Relaxed structures: P63/mmc Hf3Al3C5(0001) on C2/m Nb6C5(021)

13 cells of Hf3Al3C5(0001) on 3 of Nb6C5(021), with [1-100] along [100]; the film is strained by −2.5% and −4.5% in the plane and +2.0% along its normal. The learned potential PET-MAD placed the film on the substrate, for up to three pairs of terminations. DFT then relaxed up to 6 Å on each side of the interface, with the rest of the substrate held and the rest of the film rigid, and the same atoms of each slab alone.

The interface (Al39C125Hf39Nb72), relaxed in r2SCAN+rVV10:
275
Lattice="5.4779 0 0 -2.6905 20.9909 0 0 0 40.32" pbc="T T F"
Nb 4.714 4.841 6.561
Nb 3.817 11.838 6.561
Nb 2.92 18.835 6.561
C 0.053 2.967 6.69
C -0.844 9.964 6.69
C -1.741 16.961 6.69
Nb 0.873 0.994 7.154
C 0.869 5.892 7.172
Nb -0.024 7.992 7.154
C -0.028 12.889 7.172
Nb -0.921 14.989 7.154
C -0.925 19.886 7.172
Nb 1.745 3.814 7.694
Nb 0.849 10.811 7.694
Nb -0.048 17.808 7.694
C 2.652 1.79 7.773
C 1.755 8.787 7.773
C 0.858 15.784 7.773
Nb 2.557 6.779 8.143
Nb 1.66 13.776 8.143
Nb 0.763 20.773 8.143
C 3.658 4.778 8.37
C 2.761 11.775 8.37
C 1.864 18.772 8.37
Nb 4.447 2.748 8.648
Nb 3.55 9.744 8.648
Nb 2.653 16.741 8.648
Nb 0.002 5.673 9.355
Nb -0.894 12.67 9.355
Nb -1.791 19.667 9.355
C 0.884 3.725 9.578
C -0.013 10.722 9.578
C -0.91 17.719 9.578
Nb 1.857 1.745 9.951
Nb 0.96 8.742 9.951
Nb 0.063 15.739 9.951
C 1.822 6.673 10.126
C 0.926 13.67 10.126
C 0.029 20.667 10.126
Nb 2.796 4.69 10.374
Nb 1.899 11.687 10.374
Nb 1.002 18.684 10.374
C 3.629 2.633 10.739
C 2.732 9.63 10.739
C 1.835 16.627 10.739
Nb 4.497 0.58 11.097
Nb 3.6 7.577 11.097
Nb 2.703 14.574 11.097
C 4.552 5.587 11.335
C 3.655 12.584 11.335
C 2.758 19.581 11.335
Nb -0.105 3.528 11.552
Nb -1.001 10.525 11.552
Nb -1.898 17.522 11.552
C 0.897 1.552 11.905
C 0 8.549 11.905
C -0.897 15.546 11.905
Nb 0.864 6.608 12.138
Nb -0.033 13.605 12.138
Nb -0.93 20.602 12.138
Nb 2.772 2.43 12.828
Nb 1.875 9.427 12.828
Nb 0.978 16.424 12.828
C 3.636 0.488 13.061
C 2.739 7.485 13.061
C 1.842 14.482 13.061
Nb 3.748 5.52 13.404
Nb 2.851 12.517 13.404
Nb 1.954 19.514 13.404
C 4.557 3.462 13.632
C 3.66 10.459 13.632
C 2.763 17.456 13.632
Nb 0.033 1.481 13.859
Nb -0.864 8.478 13.859
Nb -1.761 15.475 13.859
C 0 6.414 14.226
C -0.897 13.411 14.226
C -1.794 20.408 14.226
Nb 0.854 4.343 14.607
Nb -0.022 11.343 14.592
Nb -0.923 18.33 14.613
C 1.808 2.365 14.819
C 0.925 9.373 14.808
C 0.038 16.364 14.813
Nb 1.722 7.313 15.05
Nb 2.618 0.302 15.057
Nb 0.841 14.308 15.058
C 2.721 5.344 15.384
C 1.85 12.33 15.388
C 0.943 19.323 15.407
Nb 3.571 3.386 15.642
Nb 2.71 10.378 15.638
Nb 1.825 17.377 15.651
Nb 4.598 6.232 16.261
Nb 3.736 13.208 16.267
Nb 2.824 20.197 16.296
C -0.056 4.295 16.563
C -0.907 11.284 16.553
C -1.788 18.261 16.58
Nb 0.966 2.315 16.835
Nb 0.112 9.325 16.822
Nb -0.725 16.311 16.859
C 1.776 0.243 17.138
C 0.895 7.269 17.134
C 0.067 14.246 17.128
Nb 1.895 5.317 17.342
Nb 1.05 12.284 17.347
Nb 0.141 19.288 17.381
C 2.708 3.234 17.698
C 1.838 10.215 17.717
C 1.022 17.191 17.739
Nb 3.558 1.179 18.112
Nb 2.663 8.18 18.144
Nb 1.885 15.11 18.14
C 3.612 6.184 18.31
C 1.818 20.147 18.338
C 2.8 13.128 18.362
Nb 4.464 4.171 18.471
Nb 3.618 11.109 18.502
Nb 2.792 18.081 18.55
Nb 0.736 0.259 19.033
Nb -0.124 7.248 18.998
C -0.975 9.147 18.969
Nb -0.916 14.178 18.981
C -1.7 16.134 18.951
C -0.204 2.167 19.113
Nb 1.645 3.088 19.513
Nb 0.786 10.119 19.631
Nb 0.166 16.933 19.671
C 2.466 1.232 19.803
C 1.671 8.213 19.934
C 0.986 14.979 20.005
Al -0.441 12.225 21.401
Al 2.266 13.9 21.429
Al 2.426 17.007 21.446
Al 5.081 2.376 21.481
Al -0.317 5.669 21.465
Al 2.615 10.521 21.498
Al -0.449 18.762 21.52
Al 2.403 20.143 21.524
Al 2.595 4.171 21.635
Al 2.388 7.362 21.56
Al -0.369 8.711 21.58
Al -0.337 15.211 21.63
Al 2.4 0.846 21.66
C 0.595 10.484 21.993
C 0.627 4.006 22.224
C 0.505 17.02 22.207
C 0.532 0.81 22.407
C 3.353 5.759 22.431
C 3.282 12.186 22.391
C 3.271 15.383 22.379
C 0.596 20.222 22.407
C 3.355 2.465 22.482
C 0.596 7.247 22.536
C 3.351 8.907 22.469
C 0.558 13.694 22.521
C -2.2 18.598 22.475
Hf 1.498 12.148 23.811
Hf -1.278 16.986 23.835
Hf 4.218 0.829 23.888
Hf 1.491 2.448 23.86
Hf 4.24 4.056 23.897
Hf 1.498 5.688 23.864
Hf 4.244 7.278 23.909
Hf 1.505 8.879 23.877
Hf -1.265 10.522 23.867
Hf -1.262 13.726 23.875
Hf 1.483 15.342 23.878
Hf 1.482 18.59 23.851
Hf -1.251 20.199 23.883
C 2.41 10.515 25.142
C 2.371 0.833 25.174
C 5.133 2.445 25.179
C 2.405 4.051 25.161
C -0.335 5.665 25.181
C 2.388 7.292 25.182
C -0.334 8.919 25.172
C -0.344 12.121 25.153
C 2.377 13.736 25.159
C -0.348 15.361 25.16
C 2.394 16.97 25.153
C -0.344 18.582 25.163
C 2.404 20.195 25.177
Hf 0.545 0.825 26.543
Hf 3.294 2.436 26.549
Hf 0.561 4.051 26.54
Hf 3.3 5.669 26.55
Hf 3.307 8.901 26.548
Hf 0.568 10.519 26.524
Hf 3.306 12.131 26.541
Hf 0.566 13.744 26.546
Hf 3.307 15.358 26.535
Hf 0.569 16.971 26.527
Hf -2.164 18.583 26.547
Hf 0.581 20.197 26.542
Hf 0.567 7.288 26.558
C 4.192 0.825 27.901
C 1.457 2.439 27.901
C 4.2 4.054 27.901
C 1.464 5.669 27.901
C 4.207 7.283 27.901
C 1.472 8.898 27.901
C -1.263 10.513 27.901
C 1.479 12.127 27.901
C -1.256 13.742 27.901
C 1.487 15.357 27.901
C -1.248 16.971 27.901
C 1.494 18.586 27.901
C -1.241 20.201 27.901
Hf 2.357 0.825 29.223
Hf 5.1 2.44 29.223
Hf 2.364 4.054 29.223
Hf -0.371 5.669 29.223
Hf 2.372 7.284 29.223
Hf -0.363 8.899 29.223
Hf 2.379 10.513 29.223
Hf -0.356 12.128 29.223
Hf 2.387 13.743 29.223
Hf -0.349 15.357 29.223
Hf 2.394 16.972 29.223
Hf -0.341 18.587 29.223
Hf 2.401 20.201 29.223
C 0.534 0.826 30.626
C 3.277 2.441 30.626
C 0.542 4.056 30.626
C 3.284 5.67 30.626
C 0.549 7.285 30.626
C 3.292 8.9 30.626
C 0.557 10.514 30.626
C 3.299 12.129 30.626
C 0.564 13.744 30.626
C 3.307 15.358 30.626
C 0.571 16.973 30.626
C -2.164 18.588 30.626
C 0.579 20.202 30.626
Al 4.182 0.828 31.56
Al 1.447 2.442 31.56
Al 4.189 4.057 31.56
Al 1.454 5.672 31.56
Al 4.197 7.287 31.56
Al 1.461 8.901 31.56
Al -1.274 10.516 31.56
Al 1.469 12.131 31.56
Al -1.266 13.745 31.56
Al 1.476 15.36 31.56
Al -1.259 16.975 31.56
Al 1.484 18.589 31.56
Al -1.252 20.204 31.56
C 4.175 0.823 33.514
C 1.44 2.438 33.514
C 4.182 4.053 33.514
C 1.447 5.667 33.514
C 4.19 7.282 33.514
C 1.454 8.897 33.514
C -1.281 10.511 33.514
C 1.462 12.126 33.514
C -1.273 13.741 33.514
C 1.469 15.356 33.514
C -1.266 16.97 33.514
C 1.477 18.585 33.514
C -1.258 20.2 33.514
Al 0.541 0.826 33.802
Al 3.284 2.441 33.802
Al 0.548 4.056 33.802
Al 3.291 5.67 33.802
Al 0.556 7.285 33.802
Al 3.299 8.9 33.802
Al 0.563 10.514 33.802
Al 3.306 12.129 33.802
Al 0.571 13.744 33.802
Al 3.314 15.358 33.802
Al 0.578 16.973 33.802
Al -2.157 18.588 33.802
Al 0.586 20.203 33.802
